Relaxed surfaces of HfZrN (Pmn21)

Miller indices refer to the conventional cell with roughly a = 3.3 Å, b = 5.4 Å, c = 5.4 Å. A slab's termination, or an adsorbate's site, needn't be the most stable one. Unless it was free, the lattice is the bulk crystal's, which may come from another functional.

A (011) slab (8 Hf, 8 N and 8 Zr atoms), relaxed in r2SCAN with the first 10 atoms held:
24
Lattice="3.2754 0 0 0 7.5956 0 0 0 29.4941" pbc="T T F"
N 1.638 4.729 12.811
Zr 1.638 6.993 12.841
N 0 0.986 12.865
Hf 1.638 2.498 12.851
Zr 0 4.752 14.398
Hf 0 0.944 15.096
N 1.638 0.929 16.608
Zr 1.638 3.194 16.639
Hf 1.638 6.295 16.649
N 0 4.782 16.663
Hf 0 0.933 7.668
N 1.638 0.944 9.036
Zr 1.638 3.24 9.01
N 0 4.796 9.01
Hf 1.638 6.27 9.06
Zr 0 0.971 10.616
Hf 0 4.735 11.31
Zr 0 0.946 18.18
Hf 0 4.758 18.886
Hf 1.638 2.475 20.44
N 1.638 4.739 20.386
N 0 0.995 20.506
Zr 1.638 7.03 20.475
Zr 0 4.734 21.837

A (011) slab (16 Hf, 16 N and 16 Zr atoms), relaxed in r2SCAN with the first 22 atoms held:
48
Lattice="3.2754 0 0 0 15.1913 0 0 0 30.1913" pbc="T T F"
Hf 0 0.944 11.995
Hf 0 8.54 11.995
N 1.638 0.929 13.508
Zr 1.638 3.194 13.538
Hf 1.638 6.295 13.548
N 1.638 8.525 13.508
Zr 1.638 10.789 13.538
Hf 1.638 13.89 13.548
N 0 4.782 13.562
N 0 12.377 13.562
Zr 0 0.953 15.096
Zr 0 8.549 15.096
Hf 0 4.74 15.793
Hf 0 12.336 15.793
Hf 1.638 2.495 17.346
N 1.638 4.726 17.306
Zr 1.638 6.99 17.336
Hf 1.638 10.091 17.346
N 1.638 12.321 17.306
Zr 1.638 14.586 17.336
N 0 0.982 17.36
N 0 8.578 17.36
Zr 0 1.22 7.715
Hf 0 4.574 8.285
Hf 0 12.463 8.311
Zr 1.638 7.041 9.642
N 0 8.604 9.644
N 1.638 4.738 9.664
Hf 1.638 10.087 9.687
N 1.638 12.374 9.663
N 0 1.009 9.836
Zr 1.638 14.648 9.761
Hf 1.638 2.538 9.909
Zr 0 4.835 11.298
Zr 0 12.35 11.293
Zr 0 4.723 18.898
Zr 0 12.348 18.9
Hf 0 0.995 19.586
Hf 0 8.564 19.605
N 1.638 0.931 20.977
Hf 1.638 13.975 20.997
Zr 1.638 3.133 21.069
N 1.638 8.546 21.106
Hf 1.638 6.202 21.173
Zr 1.638 10.906 21.212
N 0 4.669 21.274
N 0 12.587 21.272
Zr 0 8.54 22.538

A (012) slab (10 Hf, 10 N and 10 Zr atoms), relaxed in r2SCAN with the first 10 atoms held:
30
Lattice="3.2754 0 0 0 12.0082 0 0 0 26.2675" pbc="T T F"
N 1.638 11.979 11.561
Hf 1.638 9.875 12.305
Hf 0 4.308 12.523
N 0 8.445 12.796
Zr 0 0.495 13.06
Zr 1.638 6.931 13.275
N 1.638 4.773 13.963
Hf 1.638 2.67 14.707
Hf 0 9.111 14.925
N 0 1.239 15.199
Hf 1.638 0.496 7.776
Hf 0 6.724 7.827
N 0 11.113 7.86
Zr 0 3.289 8.2
Zr 1.638 9.46 8.289
N 1.638 7.263 9.088
Hf 1.638 5.162 9.982
Hf 0 11.43 10.154
N 0 3.651 10.393
Zr 0 7.83 10.603
Zr 1.638 2.121 10.739
Zr 0 5.366 15.42
Zr 1.638 11.672 15.536
N 1.638 9.567 16.389
Hf 1.638 7.448 17.175
Hf 0 1.559 17.431
N 0 5.954 17.713
Zr 0 10.152 17.727
Zr 1.638 4.481 17.904
N 1.638 2.458 18.234

A (021) slab (10 Hf, 10 N and 10 Zr atoms), relaxed in r2SCAN with the first 10 atoms held:
30
Lattice="3.2754 0 0 0 12.0113 0 0 0 26.2635" pbc="T T F"
N 1.638 11.408 11.559
Zr 1.638 1.535 12.303
Hf 0 7.095 12.53
N 0 3.034 12.828
Zr 0 10.928 13.072
Hf 1.638 4.473 13.293
N 1.638 6.602 13.96
Zr 1.638 8.741 14.705
Hf 0 2.289 14.931
N 0 10.24 15.23
Zr 1.638 10.948 7.743
Hf 0 4.65 7.828
N 0 0.421 7.9
Zr 0 8.177 8.227
Hf 1.638 1.949 8.337
N 1.638 4.125 9.096
Zr 1.638 6.269 9.965
Hf 0 11.971 10.155
N 0 7.834 10.425
Zr 0 3.61 10.626
Hf 1.638 9.294 10.761
Zr 0 6.035 15.421
Hf 1.638 11.75 15.546
N 1.638 1.814 16.394
Zr 1.638 3.959 17.206
Hf 0 9.866 17.441
Zr 0 1.231 17.727
N 0 5.571 17.753
Hf 1.638 6.948 17.859
N 1.638 8.949 18.227

A (111) slab (20 Hf, 20 N and 20 Zr atoms), relaxed in r2SCAN with the first 18 atoms held:
60
Lattice="6.2918 0 0 2.8817 12.1087 0 0 0 27.4018" pbc="T T F"
Hf 4.238 5.13 11.437
Hf 8.825 11.184 11.437
N 2.867 1.354 12.461
N 7.453 7.409 12.461
Zr 6.104 3.705 13.462
Zr 4.399 9.759 13.462
Hf 1.092 0.801 13.692
Zr 2.958 3.277 13.685
N 4.307 5.096 13.665
Hf 5.679 6.855 13.692
Zr 7.545 9.331 13.685
N 8.894 11.15 13.665
Hf 4.238 0.367 13.917
Hf 2.533 6.422 13.917
N 1.162 2.646 14.941
N 5.748 8.701 14.941
Zr 4.399 4.997 15.942
Zr 2.694 11.051 15.942
N 2.853 10.901 7.965
Zr 3.176 1.116 8.589
N 1.435 2.482 8.574
Zr 7.784 7.09 8.602
N 6.085 8.509 8.554
Zr 6.337 0.724 8.72
Zr 4.675 6.744 8.794
Hf 7.384 10.278 8.798
Hf 2.763 4.212 8.874
Hf 4.33 9.838 8.902
Hf 5.994 3.85 9.002
N 4.588 0.048 9.95
N 2.875 6.101 9.985
Zr 1.528 2.394 11.004
Zr 6.107 8.418 10.983
Zr 2.954 8.043 11.15
N 4.289 9.874 11.113
Zr 4.665 1.977 11.183
N 5.999 3.799 11.182
Hf 7.394 5.535 11.218
Hf 5.681 11.597 11.187
N 4.32 0.32 16.212
Hf 5.674 2.081 16.209
Zr 1.239 4.594 16.158
N 2.616 6.382 16.159
Hf 3.966 8.146 16.186
Zr 5.841 10.646 16.188
Hf 2.525 1.694 16.393
Hf 7.104 7.724 16.378
N 5.745 3.97 17.416
N 4.043 10.023 17.445
Zr 2.64 6.278 18.394
Zr 4.325 0.295 18.49
Hf 3.954 3.367 18.539
Zr 5.853 5.917 18.537
Hf 2.305 9.392 18.613
Zr 4.124 11.959 18.623
Hf 0.832 3.014 18.742
Hf 5.46 9 18.749
N 2.537 1.695 18.788
N 7.176 7.741 18.791
N 8.64 11.252 19.426

A (101) slab (10 Hf, 10 N and 10 Zr atoms), relaxed in r2SCAN with the first 10 atoms held:
30
Lattice="5.3698 0 0 0 6.2918 0 0 0 27.845" pbc="T T F"
Hf 2.441 1.092 11.955
Hf 2.929 4.238 11.955
Zr 0.241 2.958 13.093
Zr 5.128 6.104 13.093
N 1.381 1.162 13.916
N 3.989 4.307 13.916
Hf 2.929 2.533 14.752
Hf 2.441 5.679 14.752
Zr 0.241 1.253 15.89
Zr 5.128 4.399 15.89
Zr 0.284 0.264 7.73
Zr 5.085 3.41 7.73
N 3.969 1.498 8.284
N 1.4 4.643 8.284
Hf 2.353 2.746 9.12
Hf 3.016 5.892 9.12
Zr 5.107 1.596 10.337
Zr 0.263 4.742 10.337
N 1.394 2.878 11.119
N 3.976 6.024 11.119
N 4.008 2.59 16.71
N 1.361 5.736 16.71
Hf 2.966 0.728 17.49
Hf 2.404 3.874 17.49
Zr 5.017 2.736 18.747
Zr 0.353 5.882 18.747
N 4.002 0.805 19.555
N 1.368 3.951 19.555
Hf 2.391 2.074 20.08
Hf 2.979 5.22 20.08

A (110) slab (10 Hf, 10 N and 10 Zr atoms), relaxed in r2SCAN:
30
Lattice="5.3721 0 0 0 6.2899 0 0 0 27.8376" pbc="T T F"
Zr 3.702 1.685 7.756
Hf 4.318 4.855 7.782
N 0 0.416 8.304
N 2.651 3.647 8.294
Zr 0.961 2.398 9.088
Hf 1.713 5.549 9.106
Hf 4.344 0.354 10.38
Zr 3.705 3.482 10.378
N 0.008 2.209 11.15
N 2.66 5.419 11.111
Hf 1.658 0.954 11.915
Zr 1.024 4.105 11.911
Hf 4.341 2.119 13.132
Zr 3.718 5.262 13.137
N 2.673 0.86 13.899
N 5.359 3.937 13.938
Hf 1.655 2.677 14.706
Zr 1.032 5.825 14.701
Zr 3.71 0.692 15.926
Hf 4.344 3.842 15.923
N 2.694 2.588 16.688
N 5.346 5.667 16.726
Zr 1.019 1.315 17.46
Hf 1.658 4.443 17.458
Zr 3.647 2.398 18.75
Hf 4.399 5.537 18.731
N 5.337 1.15 19.544
N 2.686 4.38 19.534
Zr 1.016 3.111 20.082
Hf 1.632 6.232 20.056

A (112) slab (12 Hf, 12 N and 12 Zr atoms), relaxed in r2SCAN with the first 12 atoms held:
36
Lattice="6.2899 0 0 -2.8786 7.7547 0 0 0 25.8397" pbc="T T F"
Zr -0.647 3.376 11.374
Hf 2.501 3.722 11.736
N 4.258 5.08 11.929
N 5.763 1.174 11.956
Zr -0.206 6.427 12.169
Hf 2.936 6.774 12.528
Zr 3.937 1.36 13.311
Hf 0.795 1.705 13.673
N 2.552 3.064 13.866
N 1.179 6.912 13.893
Zr 4.378 4.41 14.106
Hf 1.231 4.758 14.465
Zr 2.66 7.156 7.544
Hf 2.52 0.156 7.967
N 4.268 1.369 8.004
N 2.792 5.195 8.218
Zr -0.135 2.47 8.349
Hf 3.003 3.099 8.713
Zr 1.043 5.39 9.468
Hf -2.095 5.762 9.81
N 1.206 3.192 9.983
N -0.343 7.117 9.965
Zr 4.439 0.669 10.249
Hf 1.273 1.062 10.635
Zr -0.684 7.08 15.21
Hf 2.467 7.439 15.579
N 0.866 1.027 15.82
N -0.564 4.902 15.873
Zr 2.67 2.385 16.047
Hf -0.457 2.736 16.355
Zr 3.871 5.019 17.162
Hf 0.755 5.635 17.438
N 4.155 2.864 17.638
N 2.552 6.767 17.814
Zr 0.939 0.244 17.885
Hf 4.233 0.923 18.24

A (102) slab (10 Hf, 10 N and 10 Zr atoms), relaxed in r2SCAN with the first 12 atoms held:
30
Lattice="5.3698 0 0 0 8.4718 0 0 0 24.7331" pbc="T T F"
Zr 0.241 2.83 10.615
N 1.381 0.863 10.799
Hf 2.441 7.383 11.002
Zr 5.128 5.8 11.654
N 3.989 3.832 11.837
Hf 2.929 1.881 12.041
Zr 0.241 0.298 12.692
N 1.381 6.802 12.876
Hf 2.441 4.851 13.079
Zr 5.128 3.267 13.731
N 3.989 1.3 13.914
Hf 2.929 7.82 14.118
Zr 5.161 2.224 7.633
N 3.912 0.516 7.824
Hf 2.947 7.128 7.979
Zr 0.304 5.268 8.612
N 1.355 3.37 8.662
Hf 2.437 1.501 9.022
Zr 5.218 8.337 9.539
N 4.005 6.384 9.669
Hf 2.965 4.407 9.863
Zr 0.29 6.248 14.878
N 1.39 4.242 15.04
Hf 2.505 2.3 15.168
Zr 5.1 0.676 15.73
Hf 2.987 5.362 16.067
N 3.965 7.244 16.07
Zr 0.324 3.56 16.814
N 1.282 1.652 16.886
Hf 2.45 8.405 17.055

A (103) slab (14 Hf, 14 N and 14 Zr atoms), relaxed in r2SCAN with the first 18 atoms held:
42
Lattice="5.3698 0 0 0 11.1988 0 0 0 24.7739" pbc="T T F"
Hf 2.929 0.465 10.642
Hf 2.441 6.064 10.642
N 3.989 2.42 10.804
N 1.381 8.019 10.804
Zr 5.128 4.388 10.989
Zr 0.241 9.987 10.989
Hf 2.441 3.191 12.214
Hf 2.929 8.79 12.214
N 1.381 5.146 12.376
N 3.989 10.745 12.376
Zr 5.128 1.514 12.56
Zr 0.241 7.113 12.56
Hf 2.441 0.317 13.785
Hf 2.929 5.916 13.785
N 1.381 2.272 13.947
N 3.989 7.871 13.947
Zr 0.241 4.239 14.131
Zr 5.128 9.838 14.131
Hf 2.482 0.719 7.65
Hf 2.887 6.318 7.65
N 1.411 2.476 7.831
Zr 0.285 4.243 7.792
N 3.959 8.075 7.831
Zr 5.085 9.843 7.792
Hf 2.925 3.387 9.123
N 4.024 5.302 9.114
Hf 2.445 8.987 9.123
N 1.346 10.901 9.114
Zr 0.132 1.595 9.362
Zr 5.238 7.194 9.362
Hf 2.848 3.099 15.37
Hf 2.521 8.698 15.37
N 3.96 4.99 15.62
N 1.41 10.589 15.62
Zr 0.246 1.325 15.658
Zr 5.124 6.925 15.658
Hf 2.951 0.451 16.916
N 4.024 2.206 16.94
Hf 2.418 6.05 16.916
N 1.346 7.806 16.94
Zr 5.1 3.995 17.177
Zr 0.27 9.594 17.177

A (120) slab (10 Hf, 10 N and 10 Zr atoms), relaxed in r2SCAN with the first 12 atoms held:
30
Lattice="5.3721 0 0 0 8.4704 0 0 0 24.7172" pbc="T T F"
Hf 4.275 4.786 10.612
N 5.354 6.724 10.831
Zr 1.088 0.243 10.988
Zr 3.774 1.815 11.653
N 2.668 3.804 11.81
Hf 1.589 5.742 12.028
Hf 4.275 7.319 12.689
N 5.354 0.787 12.908
Zr 1.088 2.776 13.064
Zr 3.774 4.348 13.729
N 2.668 6.337 13.886
Hf 1.589 8.275 14.105
Zr 3.776 5.365 7.639
N 2.578 7.12 7.81
Hf 1.628 0.513 7.946
Hf 4.326 2.341 8.645
N 5.329 4.196 8.687
Zr 1.062 6.115 8.995
N 2.679 1.248 9.638
Zr 3.845 7.734 9.552
Hf 1.628 3.222 9.862
Hf 4.314 1.368 14.855
N 5.365 3.342 15.079
Zr 1.159 5.327 15.165
Zr 3.748 6.946 15.723
N 2.643 0.394 16.03
Hf 1.64 2.249 16.072
Hf 4.314 4.078 16.771
N 5.264 5.941 16.907
Zr 1.09 7.696 17.078

A (130) slab (14 Hf, 14 N and 14 Zr atoms), relaxed in r2SCAN with the first 18 atoms held:
42
Lattice="5.3721 0 0 0 11.1977 0 0 0 24.786" pbc="T T F"
Hf 1.589 1.47 10.644
Zr 1.088 7.07 10.641
N 2.668 10.722 10.788
N 5.354 5.086 10.856
Hf 4.275 3.141 11.001
Zr 3.774 8.738 11.003
Hf 1.589 4.344 12.215
Zr 1.088 9.944 12.212
N 2.668 2.399 12.359
N 5.354 7.96 12.427
Zr 3.774 0.415 12.574
Hf 4.275 6.015 12.571
Zr 1.088 1.621 13.783
Hf 1.589 7.218 13.785
N 2.668 5.273 13.93
N 5.354 10.835 13.998
Zr 3.774 3.289 14.145
Hf 4.275 8.889 14.142
Zr 1.105 1.202 7.625
Hf 1.581 6.832 7.629
Zr 3.736 3.277 7.829
N 2.629 5.067 7.813
Hf 4.292 8.879 7.847
N 0.012 10.613 7.862
Zr 1.08 4.143 9.113
N 2.699 7.842 9.107
Hf 1.579 9.759 9.133
N 5.322 2.204 9.174
Hf 4.175 0.338 9.394
Zr 3.861 5.917 9.4
Zr 1.175 4.442 15.386
Hf 1.489 10.021 15.392
N 2.636 8.155 15.612
Hf 4.265 0.6 15.653
N 0.013 2.517 15.679
Zr 3.766 6.216 15.673
Hf 1.606 1.48 16.939
N 2.698 10.943 16.924
N 5.315 5.292 16.973
Zr 1.05 7.082 16.957
Hf 4.267 3.527 17.157
Zr 3.791 9.157 17.161
